Relaxed structures from a DFT study of Si on W's site in free-standing monolayer WSi2N4

They can include metastable forms and reference structures, such as a clean host or a free molecule. Learned potentials proposed many of the starting structures, and made any amorphous part.

A slab (N144Si73W35, charge -1, net moment 1 μB), relaxed in rev-vdW-DF2:
252
Lattice="17.4433 0 0 -8.7216 15.1063 0 0 0 23" pbc="T T F"
N 1.451 0.838 8.027
N 4.361 0.839 8.002
N 7.268 0.839 8.002
N 10.175 0.839 8.002
N 13.082 0.839 8.002
N 15.992 0.838 8.027
N 0 3.338 8.039
N 2.908 3.357 8.002
N 5.815 3.357 8.003
N 8.722 3.357 8.003
N 11.629 3.357 8.003
N 14.536 3.357 8.002
N -1.452 5.871 8.001
N 1.452 5.871 8.001
N 4.361 5.875 8.002
N 7.268 5.875 8.003
N 10.176 5.875 8.003
N 13.083 5.875 8.002
N -2.907 8.393 8.001
N 0 8.392 8.002
N 2.907 8.393 8.001
N 5.814 8.393 8.002
N 8.722 8.392 8.003
N 11.629 8.393 8.002
N -4.363 10.913 8.001
N -1.454 10.91 8.002
N 1.454 10.91 8.002
N 4.363 10.913 8.001
N 7.268 10.91 8.003
N 10.175 10.91 8.003
N -5.831 13.438 8.039
N -2.911 13.428 8.001
N 0 13.427 8.001
N 2.911 13.428 8.001
N 5.831 13.437 8.039
N 8.722 13.431 8.027
Si 2.903 1.676 8.508
Si 5.813 1.677 8.506
Si 8.722 1.677 8.506
Si 11.631 1.677 8.506
Si 14.54 1.676 8.508
Si -1.452 4.19 8.513
Si 1.453 4.19 8.513
Si 4.359 4.195 8.506
Si 7.267 4.196 8.506
Si 10.176 4.196 8.506
Si 13.085 4.195 8.506
Si -2.905 6.712 8.504
Si 0 6.711 8.506
Si 2.905 6.712 8.504
Si 5.813 6.715 8.506
Si 8.722 6.715 8.506
Si 11.63 6.715 8.506
Si -4.361 9.234 8.504
Si -1.454 9.232 8.505
Si 1.454 9.232 8.505
Si 4.361 9.234 8.504
Si 7.268 9.234 8.506
Si 10.175 9.234 8.506
Si 0 11.749 8.505
Si -5.819 11.754 8.513
Si -2.91 11.751 8.506
Si 2.91 11.751 8.506
Si 5.82 11.754 8.513
Si 8.722 11.754 8.508
Si -4.367 14.269 8.513
Si -1.456 14.266 8.504
Si 1.456 14.266 8.504
Si 4.367 14.269 8.513
Si 0 1.661 8.577
Si -7.284 14.276 8.577
Si 7.284 14.276 8.577
N 2.919 1.685 10.246
N 5.819 1.678 10.247
N 8.722 1.678 10.247
N 11.624 1.678 10.247
N 14.524 1.685 10.246
N -1.455 4.199 10.25
N 1.455 4.199 10.25
N 4.362 4.201 10.247
N 7.269 4.197 10.247
N 10.175 4.197 10.247
N 13.081 4.201 10.247
N -2.906 6.716 10.246
N 0 6.716 10.247
N 2.906 6.716 10.246
N 5.814 6.715 10.247
N 8.722 6.713 10.247
N 11.63 6.715 10.247
N -4.358 9.232 10.246
N -1.453 9.232 10.247
N 1.453 9.232 10.247
N 4.359 9.232 10.246
N 7.265 9.228 10.247
N 10.178 9.228 10.247
N -5.812 11.747 10.25
N -2.905 11.748 10.247
N 0 11.749 10.247
N 2.906 11.748 10.247
N 5.812 11.747 10.25
N 8.722 11.736 10.247
N -4.357 14.267 10.25
N -1.452 14.265 10.246
N 1.453 14.265 10.246
N 4.358 14.267 10.25
N 0 1.587 10.317
N -7.347 14.313 10.317
N 7.347 14.313 10.317
Si 0.001 0.001 11.5
W 2.913 0.012 11.5
W 14.53 0.012 11.5
W 1.467 2.517 11.5
W 4.366 2.52 11.5
W 7.27 2.517 11.5
W 10.174 2.517 11.5
W 13.078 2.52 11.5
W 15.976 2.517 11.5
W -2.906 5.038 11.5
W 0 5.034 11.5
W 2.906 5.038 11.5
W 5.815 5.037 11.5
W 8.722 5.036 11.5
W 11.629 5.037 11.5
W -4.359 7.554 11.5
W -1.453 7.554 11.5
W 1.453 7.554 11.5
W 4.359 7.554 11.5
W 7.267 7.552 11.5
W 10.177 7.552 11.5
W -5.812 10.071 11.5
W -2.906 10.071 11.5
W 0 10.071 11.5
W 2.906 10.071 11.5
W 5.812 10.071 11.5
W 8.722 10.066 11.5
W -4.361 12.589 11.5
W -1.453 12.588 11.5
W 1.453 12.588 11.5
W 4.362 12.589 11.5
W 7.275 12.578 11.5
W 10.168 12.578 11.5
W -2.906 15.104 11.5
W 0 15.105 11.5
W 2.906 15.104 11.5
N 0 1.586 12.683
N -7.347 14.313 12.683
N 7.347 14.313 12.683
N 2.919 1.685 12.754
N 5.819 1.678 12.753
N 8.722 1.678 12.753
N 11.624 1.678 12.753
N 14.524 1.685 12.753
N -1.455 4.199 12.75
N 1.455 4.199 12.75
N 4.362 4.201 12.753
N 7.269 4.197 12.753
N 10.175 4.197 12.753
N 13.081 4.201 12.753
N -2.906 6.716 12.754
N 0 6.716 12.753
N 2.906 6.716 12.754
N 5.814 6.715 12.753
N 8.722 6.713 12.753
N 11.63 6.715 12.753
N -4.358 9.232 12.754
N -1.453 9.232 12.753
N 1.453 9.232 12.753
N 4.359 9.232 12.754
N 7.265 9.228 12.753
N 10.178 9.228 12.753
N -5.812 11.747 12.75
N -2.905 11.748 12.753
N 0 11.749 12.753
N 2.906 11.748 12.753
N 5.812 11.747 12.75
N 8.722 11.736 12.753
N -4.357 14.267 12.75
N -1.452 14.265 12.754
N 1.453 14.265 12.754
N 4.358 14.267 12.75
Si 0 1.661 14.423
Si -7.284 14.276 14.423
Si 7.284 14.276 14.423
Si 2.903 1.676 14.492
Si 5.813 1.677 14.494
Si 8.722 1.677 14.494
Si 11.631 1.677 14.494
Si 14.54 1.676 14.492
Si -1.452 4.19 14.487
Si 1.453 4.19 14.487
Si 4.359 4.195 14.494
Si 7.267 4.196 14.494
Si 10.176 4.196 14.494
Si 13.085 4.195 14.494
Si -2.905 6.712 14.496
Si 0 6.711 14.494
Si 2.905 6.712 14.496
Si 5.813 6.715 14.494
Si 8.722 6.715 14.494
Si 11.63 6.715 14.494
Si -4.361 9.234 14.496
Si -1.454 9.232 14.495
Si 1.454 9.232 14.495
Si 4.361 9.234 14.496
Si 7.268 9.234 14.494
Si 10.175 9.234 14.494
Si 0 11.749 14.495
Si -5.819 11.754 14.487
Si -2.91 11.751 14.494
Si 2.91 11.751 14.494
Si 5.82 11.754 14.487
Si 8.722 11.754 14.492
Si -4.367 14.269 14.487
Si -1.456 14.266 14.496
Si 1.456 14.266 14.496
Si 4.367 14.269 14.487
N 1.451 0.838 14.973
N 4.361 0.839 14.998
N 7.268 0.839 14.998
N 10.175 0.839 14.998
N 13.082 0.839 14.998
N 15.993 0.838 14.973
N 0 3.338 14.961
N 2.908 3.357 14.998
N 5.815 3.357 14.997
N 8.722 3.357 14.997
N 11.629 3.357 14.997
N 14.536 3.357 14.998
N -1.452 5.871 14.999
N 1.452 5.871 14.999
N 4.361 5.875 14.998
N 7.268 5.875 14.997
N 10.176 5.875 14.997
N 13.083 5.875 14.998
N -2.907 8.393 14.999
N 0 8.392 14.998
N 2.907 8.393 14.999
N 5.814 8.393 14.998
N 8.722 8.392 14.997
N 11.629 8.393 14.998
N -4.363 10.913 14.999
N -1.454 10.911 14.998
N 1.454 10.91 14.998
N 4.363 10.913 14.999
N 7.268 10.91 14.998
N 10.175 10.91 14.998
N -5.831 13.438 14.961
N -2.911 13.428 14.999
N 0 13.427 14.999
N 2.911 13.428 14.999
N 5.831 13.437 14.961
N 8.722 13.431 14.973

A slab (N144Si73W35, charge -2), relaxed in rev-vdW-DF2:
252
Lattice="17.4433 0 0 -8.7216 15.1063 0 0 0 23" pbc="T T F"
N 1.452 0.838 8.022
N 4.362 0.839 7.996
N 7.269 0.838 7.997
N 10.175 0.838 7.997
N 13.081 0.839 7.996
N 15.991 0.838 8.022
N 0 3.336 8.035
N 2.908 3.358 7.996
N 5.814 3.357 8
N 8.722 3.356 8
N 11.629 3.357 8
N 14.535 3.358 7.996
N -1.452 5.872 7.994
N 1.452 5.872 7.995
N 4.36 5.875 7.997
N 7.268 5.875 8
N 10.176 5.875 8
N 13.083 5.875 7.997
N -2.906 8.393 7.996
N 0 8.392 7.998
N 2.906 8.393 7.996
N 5.813 8.392 7.997
N 8.722 8.392 8
N 11.63 8.392 7.997
N -4.362 10.913 7.994
N -1.454 10.91 7.997
N 1.454 10.91 7.998
N 4.362 10.913 7.994
N 7.267 10.909 7.996
N 10.176 10.909 7.995
N -5.832 13.438 8.034
N -2.91 13.427 7.994
N 0 13.427 7.996
N 2.91 13.427 7.994
N 5.832 13.438 8.035
N 8.721 13.429 8.022
Si 2.902 1.675 8.512
Si 5.811 1.676 8.509
Si 8.722 1.676 8.508
Si 11.632 1.676 8.509
Si 14.541 1.676 8.512
Si -1.451 4.188 8.514
Si 1.451 4.188 8.514
Si 4.357 4.194 8.509
Si 7.266 4.195 8.509
Si 10.177 4.195 8.509
Si 13.086 4.194 8.509
Si -2.904 6.712 8.505
Si 0 6.71 8.507
Si 2.904 6.712 8.506
Si 5.812 6.715 8.508
Si 8.722 6.716 8.509
Si 11.631 6.715 8.508
Si -4.361 9.235 8.505
Si -1.453 9.232 8.506
Si 1.453 9.232 8.507
Si 4.361 9.235 8.506
Si 7.267 9.236 8.509
Si 10.176 9.236 8.509
Si 0 11.749 8.506
Si -5.82 11.756 8.514
Si -2.911 11.751 8.507
Si 2.911 11.751 8.507
Si 5.82 11.756 8.515
Si 8.722 11.755 8.512
Si -4.369 14.269 8.514
Si -1.457 14.265 8.505
Si 1.457 14.265 8.506
Si 4.369 14.269 8.515
Si 0 1.657 8.589
Si -7.287 14.278 8.589
Si 7.287 14.278 8.588
N 2.927 1.69 10.244
N 5.821 1.677 10.247
N 8.722 1.677 10.247
N 11.622 1.677 10.247
N 14.516 1.69 10.245
N -1.455 4.201 10.246
N 1.455 4.201 10.246
N 4.363 4.203 10.247
N 7.269 4.197 10.247
N 10.174 4.197 10.247
N 13.081 4.203 10.247
N -2.905 6.717 10.245
N 0 6.715 10.247
N 2.905 6.717 10.245
N 5.813 6.715 10.247
N 8.722 6.713 10.247
N 11.63 6.715 10.246
N -4.357 9.232 10.244
N -1.452 9.232 10.246
N 1.453 9.232 10.246
N 4.357 9.232 10.245
N 7.263 9.227 10.247
N 10.18 9.227 10.247
N -5.811 11.746 10.246
N -2.906 11.748 10.246
N 0 11.748 10.246
N 2.906 11.749 10.247
N 5.811 11.746 10.246
N 8.722 11.726 10.244
N -4.356 14.266 10.246
N -1.452 14.264 10.244
N 1.452 14.264 10.245
N 4.356 14.266 10.246
N 0 1.572 10.319
N -7.36 14.32 10.318
N 7.36 14.32 10.319
Si 0 -0.001 11.5
W 2.914 0.02 11.499
W 14.529 0.02 11.5
W 1.474 2.514 11.5
W 4.368 2.522 11.5
W 7.27 2.517 11.5
W 10.174 2.517 11.5
W 13.075 2.522 11.5
W 15.969 2.514 11.5
W -2.903 5.039 11.5
W 0 5.031 11.5
W 2.903 5.039 11.5
W 5.814 5.037 11.5
W 8.722 5.035 11.5
W 11.629 5.037 11.5
W -4.358 7.555 11.5
W -1.453 7.554 11.5
W 1.453 7.554 11.5
W 4.358 7.555 11.5
W 7.266 7.552 11.5
W 10.177 7.552 11.5
W -5.809 10.073 11.5
W -2.906 10.071 11.5
W 0 10.071 11.5
W 2.906 10.071 11.5
W 5.809 10.073 11.5
W 8.722 10.063 11.5
W -4.364 12.59 11.5
W -1.453 12.587 11.5
W 1.453 12.588 11.5
W 4.364 12.591 11.5
W 7.282 12.572 11.5
W 10.162 12.572 11.499
W -2.906 15.101 11.5
W 0 15.103 11.5
W 2.907 15.101 11.5
N 0 1.572 12.681
N -7.36 14.32 12.68
N 7.36 14.32 12.681
N 2.927 1.689 12.755
N 5.821 1.677 12.753
N 8.722 1.677 12.754
N 11.622 1.677 12.753
N 14.516 1.69 12.755
N -1.455 4.201 12.754
N 1.455 4.201 12.754
N 4.363 4.203 12.753
N 7.269 4.197 12.753
N 10.174 4.197 12.753
N 13.081 4.203 12.753
N -2.905 6.717 12.756
N 0 6.715 12.754
N 2.905 6.717 12.756
N 5.813 6.715 12.754
N 8.722 6.713 12.753
N 11.63 6.715 12.754
N -4.357 9.232 12.755
N -1.453 9.232 12.755
N 1.453 9.232 12.755
N 4.357 9.232 12.756
N 7.263 9.227 12.753
N 10.18 9.227 12.753
N -5.811 11.746 12.753
N -2.906 11.748 12.753
N 0 11.748 12.755
N 2.906 11.749 12.754
N 5.811 11.746 12.754
N 8.722 11.726 12.755
N -4.356 14.266 12.753
N -1.452 14.264 12.756
N 1.452 14.264 12.756
N 4.356 14.266 12.754
Si 0 1.657 14.411
Si -7.287 14.278 14.41
Si 7.287 14.278 14.411
Si 2.902 1.675 14.487
Si 5.811 1.676 14.491
Si 8.722 1.676 14.493
Si 11.632 1.676 14.491
Si 14.541 1.676 14.488
Si -1.451 4.188 14.486
Si 1.451 4.188 14.486
Si 4.357 4.194 14.491
Si 7.266 4.195 14.492
Si 10.177 4.195 14.492
Si 13.086 4.195 14.491
Si -2.904 6.712 14.495
Si 0 6.71 14.493
Si 2.904 6.712 14.495
Si 5.812 6.715 14.493
Si 8.722 6.716 14.491
Si 11.631 6.715 14.493
Si -4.361 9.235 14.495
Si -1.454 9.232 14.494
Si 1.453 9.232 14.494
Si 4.361 9.235 14.495
Si 7.268 9.236 14.491
Si 10.176 9.236 14.491
Si 0 11.749 14.494
Si -5.82 11.756 14.485
Si -2.911 11.751 14.493
Si 2.911 11.751 14.493
Si 5.82 11.756 14.486
Si 8.722 11.755 14.487
Si -4.369 14.269 14.485
Si -1.457 14.265 14.495
Si 1.457 14.265 14.495
Si 4.369 14.269 14.486
N 1.452 0.838 14.977
N 4.362 0.839 15.004
N 7.268 0.838 15.003
N 10.175 0.838 15.003
N 13.081 0.839 15.004
N 15.991 0.838 14.978
N 0 3.336 14.965
N 2.908 3.358 15.004
N 5.814 3.357 15
N 8.722 3.356 15.001
N 11.629 3.357 15.001
N 14.535 3.359 15.004
N -1.452 5.872 15.006
N 1.452 5.872 15.006
N 4.36 5.875 15.003
N 7.268 5.875 15.001
N 10.176 5.875 15.001
N 13.083 5.876 15.003
N -2.906 8.393 15.004
N 0 8.392 15.003
N 2.906 8.393 15.005
N 5.814 8.393 15.003
N 8.722 8.392 15
N 11.63 8.393 15.003
N -4.362 10.913 15.005
N -1.454 10.91 15.003
N 1.454 10.91 15.003
N 4.362 10.913 15.006
N 7.267 10.909 15.004
N 10.176 10.909 15.004
N -5.833 13.438 14.964
N -2.91 13.428 15.006
N 0 13.427 15.004
N 2.91 13.428 15.006
N 5.833 13.438 14.966
N 8.722 13.43 14.977
